Relaxed structures from a DFT study of interstitial H in amorphous In-Ga-Zn oxide (In:Ga:Zn = 2:1:1)

They can include metastable forms and reference structures, such as a clean host or a free molecule. Learned potentials proposed many of the starting structures, and made any amorphous part.

A periodic cell (Ga18HIn36O99Zn18, charge +1), relaxed in r2SCAN:
172
Lattice="13.1053 0 0 0 13.1053 0 0 0 13.1053" pbc="T T T"
O 4.901 11.373 0.07
O 2.175 2.057 0.233
O 2.208 5.363 0.264
O 10.507 6.786 0.332
O 8.968 4.391 0.414
In 11.114 4.628 0.437
In 2.809 11.043 0.422
Zn 11.825 11.579 0.447
O 6.481 0.53 0.559
O 12.361 1.085 0.552
In 8.552 13.09 0.645
Ga 1.033 0.639 0.665
In 8.233 6.421 0.73
In 4.242 5.606 0.893
Ga 9.054 9.859 0.906
In 5.692 2.407 1.067
O 7.834 8.448 1.077
O 1.882 9.307 1.215
In 1.032 6.854 1.274
O 10.335 12.391 1.546
O 5.006 8.725 1.599
O 12.599 5.48 1.67
O 6.273 5.823 1.833
In 5.424 12.217 2.007
In 10.981 1.317 2.106
O 8.892 1.554 2.089
O 12.678 11.187 2.091
O 4.383 1.255 2.285
In 2.602 2.53 2.264
O 10.897 3.451 2.336
O 1.564 0.328 2.429
O 12.749 8.07 2.434
Ga 0.474 9.681 2.36
O 7.108 10.963 2.437
O 3.569 11.204 2.436
H 6.271 6.489 2.543
O 2.804 6.947 2.457
In 10.723 7.632 2.543
O 9.922 9.601 2.524
O 6.86 3.105 2.594
In 8.838 3.854 2.558
O 3.935 4.191 2.57
O 9.229 6.066 2.732
O 0.597 2.836 2.839
In 3.328 8.978 2.852
In 6.655 8.998 2.857
In 10.952 11.351 3.331
In 12.553 4.383 3.415
Zn 7.628 1.438 3.596
O 6.279 0.114 3.719
Zn 3.072 5.559 3.728
Zn 2.291 11.992 3.704
O 11.606 0.472 3.913
In 5.795 4.299 3.936
O 1.543 9.837 3.933
In 0.489 1.14 4.143
Ga 4.6 1.144 4.199
O 6.896 7.495 4.249
Zn 7.632 11.765 4.162
O 4.791 9.113 4.35
O 2.748 2.045 4.399
O 7.86 4.515 4.679
O 10.323 7.835 4.696
O 9.44 11.796 4.682
O 4.693 5.796 4.777
In 8.628 6.494 4.845
O 3.9 12.656 4.878
O 8.825 1.809 5.01
O 1.73 5.013 5.008
O 11.99 10.436 5.043
O 5.443 2.544 5.091
O 11.576 5.049 5.052
Zn 10.095 0.438 5.287
Ga 5.135 7.513 5.316
Ga 0.389 9.359 5.335
O 1.135 12.588 5.282
Zn 4.762 10.848 5.385
O 6.668 10.801 5.545
Ga 2.025 3.252 5.608
O 0.357 7.501 5.588
O 0.255 2.648 5.677
Zn 10.381 9.568 5.726
O 3.162 7.7 6.094
Ga 1.836 6.454 6.216
In 11.52 6.83 6.268
In 8.158 3.189 6.383
In 11.982 3.794 6.687
In 2.83 12.813 6.737
O 9.493 6.313 6.816
O 3.593 10.881 6.895
In 12.848 12.095 6.863
O 11.003 0.117 6.997
Zn 4.887 2.489 6.983
O 5.85 7.332 6.974
O 0.777 10.18 6.972
O 2.938 2.915 7.106
Ga 7.526 10.672 7.092
O 9.328 10.264 7.173
O 10.065 3.26 7.281
O 11.249 8.588 7.382
In 2.591 9.169 7.486
O 6.827 2.056 7.612
O 1.123 0.347 7.843
O 4.426 0.61 7.871
O 7.476 4.659 7.899
O 2.069 5.414 7.866
O 12.277 5.54 7.891
Zn 5.763 5.681 7.872
Zn 6.307 0.253 8.012
O 7.772 12.227 8.102
Zn 10.681 1.717 8.184
O 1.011 7.909 8.322
O 4.928 4.018 8.423
Ga 8.927 5.647 8.431
Zn 5.459 8.471 8.471
O 6.96 9.624 8.477
In 9.979 12.005 8.48
O 12.41 2.765 8.632
Ga 3.065 3.966 8.696
In 9.598 8.747 8.75
In 12.653 9.318 8.806
O 12.07 11.384 8.779
Ga 0.714 6.216 8.853
Ga 0.756 1.668 9.063
Zn 6.649 3.279 9.152
O 3.796 9.138 9.161
O 8.318 7.236 9.267
Zn 3.475 0.607 9.601
O 9.991 0.759 9.674
O 2.334 2.443 9.689
O 5.532 6.744 9.691
In 11.648 4.309 9.928
O 9.706 4.873 9.909
O 9.299 10.564 9.927
O 2.478 12.043 9.927
O 11.223 8.299 10.088
Ga 3.628 10.643 10.173
In 7.208 10.853 10.168
O 5.223 11.505 10.302
O 0.158 5.462 10.415
O 0.105 0.899 10.588
O 3.279 4.692 10.555
O 2.381 7.127 10.629
O 0.675 9.843 10.562
O 7.65 2.833 10.687
Ga 7.083 7.282 10.653
In 0.453 11.933 10.689
Ga 8.527 1.227 10.752
Ga 4.072 6.405 10.776
O 7.383 12.917 10.826
O 4.412 1.3 11.143
O 6.696 9.005 11.255
Ga 1.702 8.611 11.441
Zn 8.522 4.366 11.508
Zn 10.049 11.013 11.608
In 11.491 1.232 11.722
Zn 1.546 5.591 11.653
O 11.643 12.106 11.731
In 3.261 2.909 11.759
O 11.483 3.438 11.841
O 3.233 9.694 11.845
O 7.621 6.075 11.871
In 5.57 12.903 11.855
In 11.508 8.035 12.084
O 9.491 1.199 12.33
O 4.686 6.952 12.423
O 0.432 7.7 12.5
In 5.246 9.022 12.722
O 1.313 12.209 12.766
O 8.443 11.182 12.851
O 4.784 3.749 12.978
O 10.697 9.723 12.969

A periodic cell (Ga18HIn36O99Zn18, charge +1), relaxed in HSE06:
172
Lattice="13.1053 0 0 0 13.1053 0 0 0 13.1053" pbc="T T T"
O 4.873 11.414 0.082
O 2.171 2.079 0.253
O 2.23 5.39 0.25
O 10.519 6.788 0.328
O 8.982 4.408 0.389
In 11.118 4.636 0.416
In 2.81 11.046 0.437
Zn 11.791 11.559 0.47
In 8.562 0.007 0.64
O 6.49 0.533 0.568
O 12.365 1.115 0.573
Ga 1.033 0.657 0.691
In 8.244 6.428 0.702
In 4.258 5.565 0.865
Ga 9.058 9.86 0.906
In 5.684 2.387 1.089
O 7.86 8.439 1.084
O 1.871 9.33 1.222
In 1.034 6.848 1.259
O 12.633 5.441 1.618
O 4.987 8.753 1.572
O 10.331 12.414 1.566
O 6.286 5.841 1.767
In 5.425 12.197 2.009
In 10.978 1.321 2.118
O 8.895 1.577 2.08
O 12.657 11.163 2.105
O 4.367 1.261 2.286
In 2.598 2.538 2.285
O 10.887 3.457 2.309
O 12.727 8.049 2.4
Ga 0.459 9.661 2.369
O 3.563 11.207 2.445
O 1.543 0.345 2.455
In 8.83 3.859 2.5
H 6.283 6.446 2.523
O 2.764 6.972 2.469
In 10.703 7.647 2.548
O 9.93 9.605 2.516
O 7.071 10.93 2.464
O 6.859 3.127 2.583
O 3.942 4.194 2.559
O 9.232 6.058 2.717
In 3.317 8.982 2.843
In 6.637 8.964 2.82
O 0.611 2.855 2.891
In 10.943 11.347 3.34
In 12.526 4.39 3.371
Zn 7.628 1.45 3.597
O 6.277 0.119 3.69
Zn 3.088 5.575 3.711
Zn 2.28 12.005 3.706
O 11.608 0.501 3.915
O 1.526 9.817 3.933
In 5.793 4.271 3.957
Ga 4.595 1.132 4.189
In 0.483 1.152 4.17
O 6.913 7.509 4.243
Zn 7.607 11.74 4.175
O 4.782 9.094 4.333
O 2.752 2.048 4.405
O 7.848 4.51 4.683
O 4.721 5.807 4.738
O 10.313 7.808 4.691
O 9.429 11.809 4.659
In 8.624 6.478 4.824
O 3.894 12.657 4.878
O 8.798 1.786 5.033
O 1.776 5.013 5.016
O 11.629 5.041 5.043
O 11.966 10.384 5.013
O 5.428 2.531 5.082
Zn 10.095 0.433 5.287
Ga 5.153 7.512 5.305
Ga 0.376 9.352 5.337
O 1.12 12.597 5.303
Zn 4.742 10.826 5.383
Ga 2.032 3.255 5.611
O 0.357 7.498 5.628
O 6.643 10.831 5.585
O 0.278 2.632 5.722
Zn 10.385 9.537 5.753
O 3.157 7.698 6.12
Ga 1.848 6.444 6.215
In 11.515 6.816 6.258
In 8.184 3.199 6.381
In 11.995 3.789 6.679
In 2.832 12.807 6.729
O 9.501 6.266 6.779
O 3.543 10.868 6.866
In 12.867 12.106 6.907
O 11.014 0.096 6.994
Zn 4.881 2.499 6.982
O 5.836 7.337 6.97
O 0.75 10.173 6.973
O 2.947 2.938 7.111
Ga 7.519 10.662 7.113
O 10.092 3.23 7.249
O 9.315 10.244 7.186
O 11.234 8.553 7.408
In 2.561 9.164 7.49
O 6.826 2.076 7.586
O 1.146 0.341 7.863
O 4.424 0.597 7.856
O 7.494 4.664 7.901
O 2.061 5.422 7.876
O 12.276 5.53 7.871
Zn 5.784 5.689 7.88
Zn 6.324 0.27 7.955
O 7.77 12.224 8.103
Zn 10.705 1.699 8.18
O 4.929 4.032 8.431
Ga 8.941 5.662 8.416
O 0.998 7.927 8.378
Zn 5.434 8.475 8.465
O 6.927 9.639 8.496
In 9.969 12 8.469
O 12.415 2.763 8.643
Ga 3.067 3.972 8.701
Ga 0.689 6.216 8.833
In 9.614 8.765 8.785
In 12.642 9.327 8.821
O 12.041 11.367 8.767
Ga 0.76 1.666 9.074
Zn 6.659 3.28 9.137
O 3.776 9.171 9.146
O 8.332 7.252 9.249
Zn 3.486 0.607 9.594
O 9.966 0.74 9.643
O 2.332 2.448 9.695
O 5.538 6.756 9.695
In 11.661 4.299 9.93
O 9.736 4.887 9.88
O 9.28 10.577 9.932
O 2.481 12.053 9.963
O 11.222 8.342 10.123
Ga 3.626 10.653 10.184
In 7.194 10.861 10.17
O 5.221 11.5 10.335
O 0.154 5.468 10.403
O 0.089 0.888 10.586
O 3.284 4.682 10.568
O 2.412 7.137 10.647
Ga 7.093 7.3 10.638
O 0.682 9.865 10.569
Ga 8.531 1.211 10.74
O 7.676 2.826 10.663
In 0.478 11.942 10.748
Ga 4.085 6.389 10.778
O 7.382 12.908 10.855
O 4.41 1.291 11.148
O 6.69 9.008 11.269
Ga 1.703 8.617 11.428
Zn 8.533 4.373 11.473
Zn 1.56 5.599 11.631
Zn 10.049 11.026 11.607
In 11.509 1.233 11.752
In 3.268 2.889 11.765
O 11.483 3.439 11.836
O 7.656 6.095 11.843
O 11.657 12.111 11.755
O 3.236 9.696 11.854
In 5.57 12.91 11.868
In 11.52 8.046 12.104
O 9.507 1.182 12.309
O 4.711 6.924 12.419
O 0.438 7.713 12.496
In 5.212 8.993 12.697
O 1.335 12.234 12.795
O 8.462 11.201 12.884
O 4.79 3.711 12.981
O 10.692 9.726 12.965

A periodic cell (Ga18HIn36O99Zn18, charge +1), relaxed in r2SCAN:
172
Lattice="13.1053 0 0 0 13.1053 0 0 0 13.1053" pbc="T T T"
O 4.935 11.258 0.084
O 2.176 2.046 0.227
O 2.449 5.721 0.397
O 10.522 6.783 0.396
In 2.815 10.978 0.392
Zn 11.779 11.592 0.449
O 9.024 4.356 0.452
In 11.152 4.665 0.499
In 8.571 0.023 0.648
O 6.476 0.46 0.598
O 12.38 1.053 0.557
Ga 1.045 0.609 0.667
In 4.583 5.511 0.719
In 8.123 6.318 0.814
Ga 8.964 9.838 0.932
O 7.752 8.402 1.025
In 5.715 2.349 1.126
O 1.851 9.242 1.246
In 1.012 6.962 1.323
O 10.333 12.428 1.548
O 4.834 8.497 1.587
O 12.741 5.433 1.659
O 6.316 5.752 1.88
In 5.434 12.144 2.033
In 11.034 1.353 2.125
O 8.947 1.566 2.097
O 12.636 11.224 2.094
O 4.377 1.198 2.296
In 2.598 2.455 2.278
O 1.573 0.318 2.436
O 10.956 3.484 2.39
O 3.99 4.102 2.397
O 12.65 8.144 2.362
Ga 0.427 9.722 2.353
O 3.549 11.174 2.406
O 9.834 9.63 2.549
O 6.942 10.733 2.517
O 6.918 3.042 2.611
In 8.892 3.822 2.6
In 10.651 7.675 2.561
O 0.576 2.773 2.807
O 9.232 6.084 2.775
In 6.55 8.693 2.803
In 3.283 9.032 2.899
O 2.25 7.134 3.189
In 10.884 11.396 3.325
In 12.66 4.398 3.453
Zn 3.149 5.402 3.464
Zn 7.67 1.387 3.609
O 6.31 0.082 3.7
Zn 2.297 12.027 3.689
In 5.926 4.474 3.753
O 11.607 0.487 3.935
O 1.484 9.983 3.924
Zn 7.576 11.617 4.135
In 0.489 1.151 4.178
Ga 4.654 1.16 4.202
O 2.743 2.078 4.423
O 4.73 9.046 4.385
O 6.936 7.566 4.476
O 4.641 5.793 4.644
O 7.908 4.54 4.673
O 1.62 5.024 4.747
O 10.305 7.888 4.734
O 9.359 11.856 4.654
O 3.903 12.663 4.849
In 8.669 6.505 4.891
O 8.892 1.876 4.961
O 5.457 2.624 5.016
Ga 1.692 6.908 5.014
O 11.644 5.128 5.064
O 11.874 10.642 5.113
Zn 10.085 0.449 5.294
Ga 5.132 7.442 5.309
Ga 0.295 9.649 5.329
O 1.113 12.598 5.307
O 0.151 7.797 5.37
Zn 4.728 10.808 5.381
Ga 2.024 3.344 5.578
O 6.598 10.885 5.63
O 0.265 2.709 5.672
Zn 10.344 9.594 5.75
O 2.997 7.526 6.118
In 8.171 3.206 6.348
In 11.546 6.881 6.307
In 11.99 3.841 6.696
In 2.809 12.776 6.708
O 3.489 10.809 6.819
Zn 4.894 2.554 6.894
O 9.548 6.305 6.864
In 12.813 12.181 6.927
O 10.961 0.159 7.027
O 5.656 7.245 7.017
O 0.723 10.25 7.02
O 2.963 3.114 7.082
Ga 7.511 10.673 7.121
O 9.318 10.318 7.196
O 10.077 3.302 7.277
H 2.794 6.026 7.427
O 11.213 8.626 7.418
In 2.507 9.085 7.449
O 6.843 2.038 7.538
O 1.138 0.396 7.843
O 4.391 0.626 7.802
Zn 6.273 0.253 7.911
O 7.533 4.633 7.912
Zn 5.828 5.623 7.938
O 12.438 5.575 7.859
Zn 10.664 1.771 8.211
O 2.429 5.544 8.199
O 7.7 12.203 8.188
O 0.956 7.973 8.402
O 5.015 3.927 8.489
Ga 8.987 5.609 8.471
Zn 5.458 8.448 8.488
O 7.009 9.54 8.47
In 9.959 12.025 8.512
O 12.424 2.787 8.65
Ga 3.19 3.895 8.814
Ga 0.817 6.252 8.85
In 9.542 8.74 8.773
O 12.057 11.435 8.834
In 12.589 9.356 8.864
Ga 0.767 1.689 9.085
Zn 6.733 3.2 9.135
O 3.771 9.12 9.1
O 8.328 7.179 9.304
Zn 3.498 0.514 9.563
O 9.988 0.769 9.675
O 2.388 2.398 9.695
O 5.569 6.713 9.669
O 9.802 4.843 9.932
O 9.292 10.567 9.947
O 2.454 11.987 9.89
In 11.757 4.326 10.005
O 11.177 8.294 10.123
In 7.196 10.836 10.142
Ga 3.611 10.593 10.153
O 5.206 11.469 10.29
O 0.371 5.349 10.389
O 0.125 0.911 10.612
O 0.612 9.844 10.633
O 7.705 2.821 10.688
O 3.346 4.645 10.677
Ga 4.103 6.391 10.74
O 2.425 7.125 10.652
Ga 7.086 7.239 10.703
In 0.436 11.936 10.702
Ga 8.534 1.2 10.768
O 7.418 12.872 10.897
O 4.406 1.163 11.132
O 6.719 8.994 11.247
Ga 1.674 8.591 11.428
Zn 8.6 4.334 11.542
Zn 10 11.013 11.648
In 11.508 1.25 11.743
O 11.615 12.111 11.736
In 3.323 2.794 11.758
Zn 1.636 5.636 11.774
O 3.222 9.653 11.832
O 11.546 3.456 11.903
O 7.678 6.026 11.89
In 5.596 12.819 11.887
In 11.467 8.039 12.125
O 9.51 1.22 12.335
O 4.9 6.933 12.304
O 0.41 7.641 12.466
In 5.298 9 12.754
O 1.343 12.186 12.766
O 4.913 3.613 12.882
O 8.396 11.194 12.914
O 10.631 9.719 13.002

A periodic cell (Ga18HIn36O99Zn18, charge +1), relaxed in HSE06:
172
Lattice="13.1053 0 0 0 13.1053 0 0 0 13.1053" pbc="T T T"
O 4.909 11.278 0.092
O 2.173 2.058 0.244
O 9.031 4.374 0.434
O 2.449 5.728 0.39
O 10.558 6.779 0.384
In 2.809 10.98 0.413
In 11.155 4.672 0.488
Zn 11.761 11.552 0.464
In 8.585 0.024 0.648
O 6.486 0.447 0.603
O 12.388 1.089 0.575
Ga 1.046 0.62 0.69
In 4.571 5.477 0.719
In 8.107 6.31 0.804
Ga 9.002 9.823 0.921
In 5.712 2.319 1.131
O 7.812 8.382 1.061
In 1.02 6.951 1.321
O 1.86 9.247 1.264
O 12.761 5.41 1.631
O 4.847 8.54 1.579
O 10.345 12.442 1.558
O 6.308 5.739 1.858
In 5.435 12.124 2.033
In 11.033 1.352 2.133
O 8.953 1.571 2.087
O 12.632 11.194 2.102
O 4.361 1.208 2.29
In 2.592 2.468 2.292
O 12.652 8.12 2.349
O 10.948 3.486 2.365
O 3.973 4.115 2.403
Ga 0.428 9.698 2.366
O 3.546 11.174 2.417
O 1.558 0.331 2.458
O 9.876 9.63 2.531
O 6.921 10.727 2.546
O 6.924 3.05 2.582
In 8.89 3.821 2.553
In 10.649 7.674 2.551
O 0.584 2.786 2.847
O 9.242 6.074 2.753
In 6.56 8.696 2.778
In 3.288 9.031 2.902
O 2.252 7.142 3.195
In 10.886 11.395 3.326
In 12.641 4.402 3.421
Zn 3.164 5.415 3.5
Zn 7.664 1.403 3.606
O 6.3 0.09 3.673
In 5.929 4.457 3.738
Zn 2.288 12.032 3.695
O 11.614 0.508 3.933
O 1.476 9.976 3.931
In 0.487 1.162 4.2
Ga 4.645 1.157 4.187
Zn 7.553 11.622 4.159
O 2.738 2.084 4.426
O 4.723 9.035 4.389
O 6.962 7.591 4.458
O 4.685 5.803 4.631
O 9.354 11.86 4.627
O 7.908 4.534 4.655
O 10.296 7.868 4.718
O 1.638 5.029 4.761
In 8.669 6.491 4.858
O 3.894 12.673 4.851
O 8.867 1.851 4.982
O 5.445 2.625 4.986
O 11.674 5.115 5.05
Ga 1.68 6.912 5.018
O 11.855 10.614 5.094
Zn 10.088 0.44 5.289
Ga 5.177 7.445 5.295
Ga 0.28 9.647 5.327
O 1.099 12.61 5.328
O 0.137 7.796 5.37
Zn 4.713 10.797 5.391
Ga 2.024 3.348 5.582
O 0.281 2.696 5.713
O 6.576 10.934 5.673
Zn 10.343 9.573 5.761
O 2.962 7.523 6.141
In 8.197 3.219 6.338
In 11.533 6.872 6.284
In 11.996 3.841 6.686
In 2.81 12.78 6.701
O 9.55 6.269 6.824
O 3.44 10.808 6.799
Zn 4.898 2.574 6.877
O 10.972 0.132 7.022
O 5.641 7.254 7.015
O 0.697 10.239 7.02
In 12.827 12.182 6.959
O 2.983 3.135 7.075
Ga 7.499 10.666 7.145
O 10.1 3.271 7.247
O 9.299 10.29 7.205
O 11.204 8.597 7.43
In 2.483 9.083 7.447
O 6.837 2.063 7.503
H 2.774 6.019 7.451
O 4.391 0.614 7.793
O 12.438 5.574 7.822
Zn 6.291 0.269 7.855
O 1.15 0.388 7.863
O 7.547 4.642 7.904
Zn 5.841 5.637 7.946
Zn 10.687 1.749 8.201
O 2.405 5.53 8.212
O 7.702 12.207 8.187
O 0.952 7.978 8.437
O 5.016 3.945 8.501
Ga 8.994 5.631 8.453
Zn 5.424 8.45 8.491
O 6.96 9.563 8.491
In 9.948 12.016 8.499
O 12.428 2.789 8.664
Ga 3.193 3.892 8.816
Ga 0.787 6.247 8.828
In 9.567 8.755 8.799
O 12.035 11.418 8.827
In 12.588 9.36 8.865
Ga 0.767 1.684 9.096
Zn 6.746 3.204 9.114
O 3.743 9.153 9.088
O 8.339 7.203 9.289
Zn 3.511 0.52 9.56
O 9.958 0.748 9.64
O 2.383 2.403 9.697
O 5.571 6.725 9.684
O 9.822 4.864 9.903
O 9.272 10.573 9.946
O 2.454 12.005 9.927
In 11.757 4.309 10.013
O 11.185 8.332 10.144
In 7.181 10.84 10.15
Ga 3.602 10.608 10.16
O 5.201 11.459 10.323
O 0.333 5.386 10.386
O 0.107 0.902 10.61
O 0.632 9.859 10.622
O 7.731 2.813 10.661
O 3.344 4.632 10.694
O 2.454 7.129 10.668
Ga 7.097 7.26 10.696
In 0.45 11.939 10.739
Ga 8.535 1.181 10.757
Ga 4.115 6.369 10.758
O 7.409 12.863 10.917
O 4.402 1.159 11.146
O 6.703 8.997 11.273
Ga 1.679 8.593 11.41
Zn 8.603 4.345 11.512
Zn 10.012 11.019 11.636
In 11.523 1.246 11.775
In 3.324 2.78 11.77
Zn 1.636 5.65 11.757
O 3.219 9.66 11.843
O 11.633 12.114 11.755
O 11.536 3.455 11.902
O 7.702 6.049 11.874
In 5.59 12.82 11.898
In 11.492 8.035 12.129
O 9.522 1.19 12.315
O 4.898 6.911 12.324
O 0.427 7.661 12.471
In 5.238 8.989 12.727
O 1.355 12.199 12.794
O 4.906 3.583 12.902
O 8.431 11.196 12.939
O 10.652 9.714 12.982

A periodic cell (Ga18HIn36O99Zn18, charge +1), relaxed in r2SCAN:
172
Lattice="13.1053 0 0 0 13.1053 0 0 0 13.1053" pbc="T T T"
O 4.921 11.357 0.072
O 2.155 2.096 0.264
O 10.547 6.781 0.31
O 8.956 4.371 0.412
O 2.24 5.41 0.386
In 2.832 11.075 0.442
Zn 11.848 11.614 0.429
In 11.091 4.679 0.481
O 6.488 0.499 0.573
O 12.373 1.018 0.554
In 8.559 13.065 0.611
Ga 1.061 0.646 0.689
In 7.988 6.298 0.826
Ga 9.076 9.808 0.852
In 4.308 5.65 1.024
O 7.839 8.399 0.996
In 5.736 2.387 1.073
O 1.908 9.33 1.196
In 1.045 6.873 1.393
O 10.33 12.37 1.515
O 5.004 8.741 1.604
O 12.563 5.539 1.752
O 6.228 5.816 1.95
In 5.461 12.177 2.026
In 10.984 1.293 2.091
O 8.9 1.513 2.078
O 12.681 11.217 2.073
O 4.373 1.311 2.287
In 2.62 2.622 2.285
O 10.911 3.421 2.306
Ga 0.506 9.732 2.335
O 1.578 0.306 2.438
O 12.754 8.143 2.414
In 10.751 7.603 2.46
O 9.915 9.568 2.479
O 7.086 10.876 2.47
O 3.602 11.207 2.455
O 6.896 3.069 2.601
In 8.865 3.806 2.56
O 2.776 7.007 2.598
O 3.859 4.293 2.7
O 9.255 6.044 2.689
O 0.586 2.832 2.798
In 6.719 8.845 2.767
In 3.358 9.003 2.888
In 10.93 11.328 3.29
In 12.537 4.351 3.44
Zn 7.644 1.415 3.602
O 6.284 0.112 3.705
Zn 2.31 12.016 3.712
In 5.845 4.464 3.764
O 11.607 0.46 3.897
O 1.56 9.918 3.921
Zn 3.093 5.7 3.96
In 0.492 1.144 4.118
Ga 4.619 1.203 4.184
Zn 7.617 11.706 4.157
O 2.712 2.055 4.415
O 4.813 9.075 4.41
O 7.214 7.756 4.484
O 7.902 4.53 4.649
O 10.362 7.879 4.649
O 9.431 11.776 4.662
O 4.833 5.918 4.808
In 8.81 6.419 4.804
O 3.914 12.704 4.868
O 8.862 1.82 4.992
O 5.438 2.644 5.035
O 11.386 5.059 4.952
O 11.957 10.515 5.037
O 1.685 5.034 5.106
Ga 5.528 7.557 5.245
Zn 10.105 0.416 5.262
Ga 0.352 9.442 5.285
O 1.133 12.613 5.292
Zn 4.744 10.87 5.366
O 0.293 7.617 5.46
O 0.199 2.673 5.626
Ga 1.99 3.261 5.621
O 6.622 10.933 5.622
Zn 10.346 9.613 5.697
In 11.537 6.903 6.194
In 8.15 3.212 6.335
O 2.849 7.535 6.257
Ga 1.349 6.33 6.465
In 11.954 3.868 6.623
H 3.663 7.152 6.654
In 2.825 12.876 6.707
O 3.535 10.903 6.843
Zn 4.884 2.547 6.916
O 9.573 6.312 6.851
In 12.837 12.135 6.861
O 10.99 0.152 7.003
O 0.718 10.206 6.963
O 2.912 2.929 7.122
O 5.405 7.34 7.052
Ga 7.517 10.695 7.123
O 9.318 10.308 7.169
O 10.053 3.338 7.292
O 12.846 5.635 7.355
O 11.218 8.621 7.378
In 2.52 9.248 7.496
O 6.844 2.066 7.557
O 1.114 0.39 7.833
Zn 6.298 0.271 7.947
O 4.421 0.641 7.853
O 7.472 4.699 7.883
Zn 5.739 5.681 7.936
O 2.337 5.502 8.084
Zn 10.675 1.776 8.166
O 7.734 12.223 8.188
O 0.992 7.933 8.307
Ga 8.968 5.612 8.437
O 4.955 3.967 8.465
O 6.988 9.577 8.476
In 9.988 12.026 8.488
O 12.42 2.856 8.619
Zn 5.431 8.516 8.584
Ga 3.103 3.924 8.748
In 9.568 8.74 8.73
In 12.613 9.32 8.815
O 12.082 11.406 8.793
Ga 0.753 1.712 9.047
Zn 6.684 3.257 9.123
Ga 1.272 6.426 9.244
O 3.732 9.172 9.162
O 8.32 7.199 9.266
Zn 3.481 0.626 9.591
O 9.997 0.789 9.649
O 2.34 2.433 9.72
O 5.517 6.74 9.735
O 9.813 4.888 9.912
O 9.309 10.562 9.913
O 2.472 12.06 9.912
In 11.742 4.278 10.045
O 11.204 8.296 10.082
Ga 3.615 10.666 10.194
In 7.226 10.87 10.166
O 5.229 11.499 10.302
O 0.216 5.505 10.425
O 0.079 0.921 10.552
O 0.666 9.829 10.589
Ga 8.546 1.231 10.747
O 7.705 2.853 10.652
O 3.275 4.676 10.654
O 2.388 7.132 10.666
Ga 7.102 7.271 10.667
In 0.453 11.946 10.668
Ga 4.105 6.336 10.869
O 7.415 12.915 10.891
O 4.423 1.291 11.149
O 6.682 9.002 11.226
Zn 8.555 4.376 11.515
Ga 1.699 8.65 11.54
Zn 10.076 10.984 11.59
In 11.509 1.227 11.74
O 11.652 12.105 11.709
In 3.287 2.889 11.813
Zn 1.462 5.56 11.843
O 11.565 3.444 11.929
O 7.601 6.045 11.876
O 3.241 9.704 11.856
In 5.577 12.895 11.863
In 11.532 8.01 12.069
O 9.511 1.209 12.325
O 4.662 6.976 12.477
O 0.467 7.643 12.528
In 5.267 9.038 12.729
O 1.357 12.241 12.746
O 8.449 11.146 12.827
O 10.727 9.706 12.94
O 4.758 3.743 13.065
